Relaxed point defects in LaMn2SiN (Cmcm)

Each is one defect in a periodic cell, named by the atoms that it adds and removes. Nearby atoms may have rearranged, and its site needn't be the most stable one. Unless it was free, the lattice is the bulk crystal's, which may come from another functional.

One interstitial H atom (HLa8Mn16N8Si8, net moment 1 μB), relaxed in r2SCAN with the lattice free:
41
Lattice="-7.7511 0 0 11.6267 -0.0101 -7.2913 -11.6267 -11.3704 -0.0145" pbc="T T T"
H -3.865 -7.83 -7.054
Mn -3.865 -9.486 -6.929
Mn 0.011 -9.508 -6.902
Mn 1.951 -3.826 -6.88
Mn 5.821 -3.826 -6.88
Si -5.807 -8.777 -5.475
Si -1.923 -8.777 -5.475
La 0.011 -6.191 -5.477
Si 0.011 -3.064 -5.484
Si 3.886 -3.067 -5.475
La 1.948 -0.5 -5.484
La 5.824 -0.5 -5.484
La -3.865 -6.181 -5.435
Mn -7.741 -9.537 -4.111
Mn -3.865 -9.512 -4.079
Mn -1.922 -3.814 -4.067
Mn 1.943 -3.814 -4.067
N 0.011 -0.017 -3.662
N 3.886 -0.021 -3.665
N -5.814 -5.69 -3.648
N -1.917 -5.69 -3.648
Mn -9.682 -7.569 -3.252
Mn -5.799 -7.569 -3.252
Mn -3.865 -1.884 -3.238
Mn 0.011 -1.885 -3.238
La -13.549 -10.878 -1.854
La -9.683 -10.878 -1.854
Si -7.741 -8.371 -1.93
Si -11.616 -8.317 -1.857
La -7.741 -5.202 -1.836
La -3.865 -5.198 -1.824
Si -5.801 -2.629 -1.825
Si -1.93 -2.629 -1.825
Mn -13.566 -7.566 -0.437
Mn -9.667 -7.566 -0.437
Mn -7.741 -1.873 -0.425
Mn -3.865 -1.842 -0.423
N -11.616 -11.366 -0.031
N -15.492 -11.32 -0.014
N -13.549 -5.686 -0.008
N -9.683 -5.686 -0.008
